Relaxed structures from a DFT study of CH3CCH adsorbed on N/Ti-terminated TiN(100)

They can include metastable forms and reference structures, such as a clean host or a free molecule. Learned potentials proposed many of the starting structures, and made any amorphous part.

A slab (C3H4N48Ti48), relaxed in rev-vdW-DF2 with the first 48 atoms held:
103
Lattice="10.7848 0 0 -4.148 9.9552 0 0 0 25" pbc="T T F"
N 0.01 0 6
Ti 2.084 0.415 6
N 4.158 0.83 6
Ti 6.232 1.244 6
N 8.306 1.659 6
Ti -0.405 2.074 6
N 1.669 2.489 6
Ti 3.743 2.904 6
N 5.817 3.318 6
Ti 7.891 3.733 6
N -0.82 4.148 6
Ti 1.254 4.563 6
N 3.328 4.978 6
Ti 5.402 5.392 6
N 7.476 5.807 6
Ti -1.234 6.222 6
N 0.84 6.637 6
Ti 2.914 7.052 6
N 4.988 7.466 6
Ti 7.062 7.881 6
N -1.649 8.296 6
Ti 0.425 8.711 6
N 2.499 9.126 6
Ti 4.573 9.54 6
Ti 0.01 0 8.115
N 2.084 0.415 8.115
Ti 4.158 0.83 8.115
N 6.232 1.244 8.115
Ti 8.306 1.659 8.115
N -0.405 2.074 8.115
Ti 1.669 2.489 8.115
N 3.743 2.904 8.115
Ti 5.817 3.318 8.115
N 7.891 3.733 8.115
Ti -0.82 4.148 8.115
N 1.254 4.563 8.115
Ti 3.328 4.978 8.115
N 5.402 5.392 8.115
Ti 7.476 5.807 8.115
N -1.234 6.222 8.115
Ti 0.84 6.637 8.115
N 2.914 7.052 8.115
Ti 4.988 7.466 8.115
N 7.062 7.881 8.115
Ti -1.649 8.296 8.115
N 0.425 8.711 8.115
Ti 2.499 9.126 8.115
N 4.573 9.54 8.115
N 0.01 0.003 10.244
Ti 2.085 0.42 10.218
N 4.158 0.83 10.24
Ti 6.23 1.242 10.22
N 8.306 1.66 10.245
Ti -0.407 2.093 10.232
N 1.667 2.49 10.24
Ti 3.739 2.901 10.218
N 5.82 3.319 10.241
Ti 7.908 3.741 10.233
N -0.82 4.148 10.249
Ti 1.237 4.557 10.232
N 3.326 4.977 10.244
Ti 5.407 5.397 10.222
N 7.478 5.806 10.235
Ti -1.235 6.204 10.233
N 0.839 6.636 10.245
Ti 2.917 7.054 10.22
N 4.988 7.466 10.241
Ti 7.06 7.875 10.222
N -1.649 8.293 10.241
Ti 0.427 8.714 10.22
N 2.499 9.125 10.242
Ti 4.572 9.536 10.22
Ti 0.01 -0.001 12.234
Ti 4.159 0.829 12.235
Ti 8.305 1.656 12.238
Ti 1.676 2.485 12.227
Ti 5.814 3.315 12.23
Ti 3.329 4.978 12.234
Ti 7.47 5.812 12.229
Ti 0.842 6.639 12.238
Ti 4.986 7.468 12.236
Ti -1.647 8.301 12.23
Ti 2.498 9.126 12.236
Ti -0.826 4.152 12.309
N 2.085 0.415 12.388
N 6.231 1.244 12.388
N -0.404 2.062 12.383
N 3.744 2.903 12.388
N 7.88 3.728 12.378
N 1.265 4.566 12.383
N 5.401 5.391 12.392
N -1.234 6.235 12.378
N 2.914 7.052 12.388
N 7.062 7.883 12.392
N 0.425 8.712 12.388
N 4.573 9.54 12.388
H 7.267 4.889 14.857
H -2.51 6.377 14.854
H 0.444 3.284 15.032
C -0.439 3.886 14.982
C -1.441 4.567 15.079
C 8.157 5.373 15.296
H 7.968 5.502 16.374

A slab (C3H4N48Ti48), relaxed in rev-vdW-DF2 with the first 48 atoms held:
103
Lattice="10.7848 0 0 -4.148 9.9552 0 0 0 25" pbc="T T F"
N 0.01 0 6
Ti 2.084 0.415 6
N 4.158 0.83 6
Ti 6.232 1.244 6
N 8.306 1.659 6
Ti -0.405 2.074 6
N 1.669 2.489 6
Ti 3.743 2.904 6
N 5.817 3.318 6
Ti 7.891 3.733 6
N -0.82 4.148 6
Ti 1.254 4.563 6
N 3.328 4.978 6
Ti 5.402 5.392 6
N 7.476 5.807 6
Ti -1.234 6.222 6
N 0.84 6.637 6
Ti 2.914 7.052 6
N 4.988 7.466 6
Ti 7.062 7.881 6
N -1.649 8.296 6
Ti 0.425 8.711 6
N 2.499 9.126 6
Ti 4.573 9.54 6
Ti 0.01 0 8.115
N 2.084 0.415 8.115
Ti 4.158 0.83 8.115
N 6.232 1.244 8.115
Ti 8.306 1.659 8.115
N -0.405 2.074 8.115
Ti 1.669 2.489 8.115
N 3.743 2.904 8.115
Ti 5.817 3.318 8.115
N 7.891 3.733 8.115
Ti -0.82 4.148 8.115
N 1.254 4.563 8.115
Ti 3.328 4.978 8.115
N 5.402 5.392 8.115
Ti 7.476 5.807 8.115
N -1.234 6.222 8.115
Ti 0.84 6.637 8.115
N 2.914 7.052 8.115
Ti 4.988 7.466 8.115
N 7.062 7.881 8.115
Ti -1.649 8.296 8.115
N 0.425 8.711 8.115
Ti 2.499 9.126 8.115
N 4.573 9.54 8.115
N 0.009 0 10.241
Ti 2.08 0.413 10.22
N 4.158 0.83 10.245
Ti 6.232 1.263 10.234
N 8.305 1.66 10.235
Ti -0.41 2.07 10.222
N 1.671 2.49 10.243
Ti 3.76 2.909 10.231
N 5.817 3.318 10.249
Ti 7.875 3.725 10.232
N -0.822 4.147 10.242
Ti 1.258 4.566 10.218
N 3.33 4.976 10.239
Ti 5.404 5.374 10.232
N 7.476 5.807 10.245
Ti -1.233 6.225 10.221
N 0.839 6.637 10.24
Ti 2.912 7.047 10.218
N 4.988 7.464 10.243
Ti 7.062 7.885 10.22
N -1.65 8.296 10.242
Ti 0.423 8.708 10.22
N 2.498 9.128 10.241
Ti 4.574 9.547 10.222
Ti 4.155 0.828 12.238
Ti 8.312 1.655 12.229
Ti 1.668 2.489 12.234
Ti -0.817 4.152 12.23
Ti 3.321 4.982 12.226
Ti 7.477 5.811 12.238
Ti 0.838 6.637 12.235
Ti 4.987 7.467 12.234
Ti -1.649 8.296 12.236
Ti 2.496 9.121 12.23
Ti -4.137 9.954 12.236
Ti 5.822 3.315 12.31
N 2.083 0.414 12.388
N 6.231 1.232 12.379
N -0.404 2.075 12.393
N 3.732 2.9 12.383
N 7.902 3.738 12.378
N 1.254 4.563 12.388
N 5.401 5.405 12.382
N -1.234 6.223 12.388
N 2.912 7.052 12.388
N 7.062 7.882 12.388
N 0.424 8.71 12.388
N 4.572 9.539 12.392
H 7.438 1.075 14.863
H 8.489 2.533 14.86
C 5.441 3.628 14.97
H 4.584 4.266 15.022
C 6.421 2.916 15.074
C 7.584 2.078 15.3
H 7.766 1.952 16.379

A slab (C3H4N48Ti48), relaxed in rev-vdW-DF2 with the first 48 atoms held:
103
Lattice="10.7848 0 0 -4.148 9.9552 0 0 0 25" pbc="T T F"
N 0.01 0 6
Ti 2.084 0.415 6
N 4.158 0.83 6
Ti 6.232 1.244 6
N 8.306 1.659 6
Ti -0.405 2.074 6
N 1.669 2.489 6
Ti 3.743 2.904 6
N 5.817 3.318 6
Ti 7.891 3.733 6
N -0.82 4.148 6
Ti 1.254 4.563 6
N 3.328 4.978 6
Ti 5.402 5.392 6
N 7.476 5.807 6
Ti -1.234 6.222 6
N 0.84 6.637 6
Ti 2.914 7.052 6
N 4.988 7.466 6
Ti 7.062 7.881 6
N -1.649 8.296 6
Ti 0.425 8.711 6
N 2.499 9.126 6
Ti 4.573 9.54 6
Ti 0.01 0 8.115
N 2.084 0.415 8.115
Ti 4.158 0.83 8.115
N 6.232 1.244 8.115
Ti 8.306 1.659 8.115
N -0.405 2.074 8.115
Ti 1.669 2.489 8.115
N 3.743 2.904 8.115
Ti 5.817 3.318 8.115
N 7.891 3.733 8.115
Ti -0.82 4.148 8.115
N 1.254 4.563 8.115
Ti 3.328 4.978 8.115
N 5.402 5.392 8.115
Ti 7.476 5.807 8.115
N -1.234 6.222 8.115
Ti 0.84 6.637 8.115
N 2.914 7.052 8.115
Ti 4.988 7.466 8.115
N 7.062 7.881 8.115
Ti -1.649 8.296 8.115
N 0.425 8.711 8.115
Ti 2.499 9.126 8.115
N 4.573 9.54 8.115
N 0.009 0 10.242
Ti 2.079 0.412 10.22
N 4.159 0.83 10.24
Ti 6.234 1.264 10.232
N 8.305 1.66 10.245
Ti -0.41 2.07 10.22
N 1.672 2.49 10.243
Ti 3.761 2.912 10.232
N 5.817 3.318 10.248
Ti 7.874 3.727 10.233
N -0.821 4.147 10.242
Ti 1.26 4.566 10.219
N 3.33 4.977 10.245
Ti 5.403 5.374 10.233
N 7.476 5.807 10.236
Ti -1.232 6.224 10.223
N 0.84 6.636 10.241
Ti 2.912 7.045 10.22
N 4.987 7.464 10.242
Ti 7.063 7.884 10.223
N -1.649 8.296 10.241
Ti 0.424 8.705 10.22
N 2.499 9.128 10.243
Ti 4.575 9.546 10.219
Ti 0.01 0.001 12.237
Ti 4.154 0.823 12.225
Ti 8.308 1.656 12.24
Ti 1.669 2.488 12.233
Ti -0.815 4.146 12.23
Ti 3.325 4.978 12.24
Ti 7.481 5.814 12.227
Ti 0.84 6.637 12.237
Ti 4.984 7.469 12.23
Ti -1.649 8.296 12.235
Ti 2.498 9.124 12.234
Ti 5.822 3.325 12.311
N 2.085 0.414 12.389
N 6.234 1.233 12.382
N -0.402 2.074 12.388
N 3.732 2.901 12.382
N 7.904 3.734 12.377
N 1.254 4.562 12.387
N 5.4 5.404 12.378
N -1.234 6.221 12.392
N 2.913 7.053 12.388
N 7.061 7.881 12.393
N 0.424 8.711 12.389
N 4.572 9.539 12.387
H 8.062 4.978 14.848
H 6.587 6.005 14.856
H 4.931 2.063 15.027
C 5.545 2.937 14.971
C 6.239 3.93 15.067
C 7.059 5.107 15.291
H 7.19 5.287 16.369

A slab (C3H4N48Ti48), relaxed in rev-vdW-DF2 with the first 48 atoms held:
103
Lattice="10.7848 0 0 -4.148 9.9552 0 0 0 25" pbc="T T F"
N 0.01 0 6
Ti 2.084 0.415 6
N 4.158 0.83 6
Ti 6.232 1.244 6
N 8.306 1.659 6
Ti -0.405 2.074 6
N 1.669 2.489 6
Ti 3.743 2.904 6
N 5.817 3.318 6
Ti 7.891 3.733 6
N -0.82 4.148 6
Ti 1.254 4.563 6
N 3.328 4.978 6
Ti 5.402 5.392 6
N 7.476 5.807 6
Ti -1.234 6.222 6
N 0.84 6.637 6
Ti 2.914 7.052 6
N 4.988 7.466 6
Ti 7.062 7.881 6
N -1.649 8.296 6
Ti 0.425 8.711 6
N 2.499 9.126 6
Ti 4.573 9.54 6
Ti 0.01 0 8.115
N 2.084 0.415 8.115
Ti 4.158 0.83 8.115
N 6.232 1.244 8.115
Ti 8.306 1.659 8.115
N -0.405 2.074 8.115
Ti 1.669 2.489 8.115
N 3.743 2.904 8.115
Ti 5.817 3.318 8.115
N 7.891 3.733 8.115
Ti -0.82 4.148 8.115
N 1.254 4.563 8.115
Ti 3.328 4.978 8.115
N 5.402 5.392 8.115
Ti 7.476 5.807 8.115
N -1.234 6.222 8.115
Ti 0.84 6.637 8.115
N 2.914 7.052 8.115
Ti 4.988 7.466 8.115
N 7.062 7.881 8.115
Ti -1.649 8.296 8.115
N 0.425 8.711 8.115
Ti 2.499 9.126 8.115
N 4.573 9.54 8.115
N 0.01 0.002 10.242
Ti 2.086 0.421 10.22
N 4.158 0.831 10.242
Ti 6.229 1.242 10.223
N 8.306 1.659 10.236
Ti -0.406 2.092 10.233
N 1.668 2.489 10.245
Ti 3.738 2.9 10.219
N 5.819 3.32 10.242
Ti 7.908 3.739 10.233
N -0.819 4.148 10.249
Ti 1.237 4.554 10.232
N 3.326 4.977 10.243
Ti 5.407 5.397 10.22
N 7.477 5.806 10.245
Ti -1.236 6.202 10.232
N 0.839 6.636 10.24
Ti 2.919 7.054 10.22
N 4.989 7.466 10.242
Ti 7.06 7.875 10.219
N -1.649 8.293 10.243
Ti 0.425 8.716 10.22
N 2.499 9.126 10.241
Ti 4.572 9.537 10.223
Ti 4.157 0.829 12.237
Ti 8.302 1.653 12.227
Ti 1.672 2.489 12.24
Ti 5.813 3.32 12.23
Ti 3.329 4.979 12.234
Ti 7.475 5.81 12.24
Ti 0.844 6.643 12.225
Ti 4.988 7.466 12.237
Ti -1.649 8.297 12.233
Ti 2.498 9.125 12.235
Ti -4.135 9.952 12.23
Ti -0.824 4.142 12.311
N 2.085 0.413 12.388
N 6.231 1.245 12.393
N -0.402 2.062 12.378
N 3.744 2.905 12.387
N 7.879 3.731 12.377
N 1.266 4.566 12.382
N 5.4 5.392 12.388
N -1.236 6.234 12.382
N 2.913 7.052 12.389
N 7.062 7.882 12.387
N 0.425 8.71 12.389
N 4.573 9.54 12.392
H 9.247 1.454 14.845
H 7.749 2.448 14.863
C -0.566 4.545 14.975
H 0.023 5.437 15.03
C -1.234 3.535 15.07
C 8.76 2.338 15.293
H 8.645 2.146 16.371

A slab (C3H4N48Ti48), relaxed in rev-vdW-DF2 with the first 48 atoms held:
103
Lattice="10.7848 0 0 -4.148 9.9552 0 0 0 25" pbc="T T F"
N 0.01 0 6
Ti 2.084 0.415 6
N 4.158 0.83 6
Ti 6.232 1.244 6
N 8.306 1.659 6
Ti -0.405 2.074 6
N 1.669 2.489 6
Ti 3.743 2.904 6
N 5.817 3.318 6
Ti 7.891 3.733 6
N -0.82 4.148 6
Ti 1.254 4.563 6
N 3.328 4.978 6
Ti 5.402 5.392 6
N 7.476 5.807 6
Ti -1.234 6.222 6
N 0.84 6.637 6
Ti 2.914 7.052 6
N 4.988 7.466 6
Ti 7.062 7.881 6
N -1.649 8.296 6
Ti 0.425 8.711 6
N 2.499 9.126 6
Ti 4.573 9.54 6
Ti 0.01 0 8.115
N 2.084 0.415 8.115
Ti 4.158 0.83 8.115
N 6.232 1.244 8.115
Ti 8.306 1.659 8.115
N -0.405 2.074 8.115
Ti 1.669 2.489 8.115
N 3.743 2.904 8.115
Ti 5.817 3.318 8.115
N 7.891 3.733 8.115
Ti -0.82 4.148 8.115
N 1.254 4.563 8.115
Ti 3.328 4.978 8.115
N 5.402 5.392 8.115
Ti 7.476 5.807 8.115
N -1.234 6.222 8.115
Ti 0.84 6.637 8.115
N 2.914 7.052 8.115
Ti 4.988 7.466 8.115
N 7.062 7.881 8.115
Ti -1.649 8.296 8.115
N 0.425 8.711 8.115
Ti 2.499 9.126 8.115
N 4.573 9.54 8.115
Ti 2.084 0.417 10.22
N 4.158 0.833 10.237
Ti 6.243 1.214 10.227
Ti -0.411 2.069 10.234
N 1.672 2.491 10.235
Ti 3.742 2.905 10.206
N 5.817 3.316 10.239
Ti 7.895 3.727 10.221
N -0.819 4.147 10.241
Ti 1.253 4.558 10.208
N 3.329 4.982 10.239
Ti 5.405 5.407 10.223
N 7.479 5.804 10.237
Ti -1.237 6.216 10.212
N 0.837 6.634 10.241
Ti 2.912 7.081 10.234
N 4.988 7.471 10.244
Ti 7.054 7.883 10.227
N -1.646 8.292 10.235
Ti 0.434 8.715 10.207
Ti 4.562 9.539 10.219
N -4.138 9.953 10.23
N 8.305 1.655 10.256
N 2.5 9.127 10.263
Ti 0.133 0.021 12.211
Ti 4.137 0.856 12.228
Ti 1.679 2.508 12.229
Ti 5.799 3.335 12.227
Ti -0.809 4.15 12.234
Ti 3.32 4.972 12.228
Ti 7.495 5.792 12.231
Ti 0.833 6.608 12.233
Ti 5.017 7.382 12.237
Ti -1.633 8.278 12.226
N 6.209 1.267 12.334
Ti 8.283 1.731 12.268
N 2.107 0.421 12.399
N -0.395 2.068 12.389
N 3.742 2.91 12.38
N 7.889 3.728 12.402
N 1.253 4.562 12.383
N 5.402 5.386 12.399
N -1.234 6.215 12.383
N 2.913 7.045 12.379
N 7.069 7.882 12.385
N 0.406 8.703 12.406
Ti 2.346 9.089 12.379
N 4.662 9.542 12.418
C 4.466 9.705 13.839
C 3.213 9.504 14.331
H 5.367 9.934 14.46
C 2.867 9.65 15.769
H 6.213 0.442 15.901
H 2.457 8.706 16.166
H 3.722 9.95 16.404
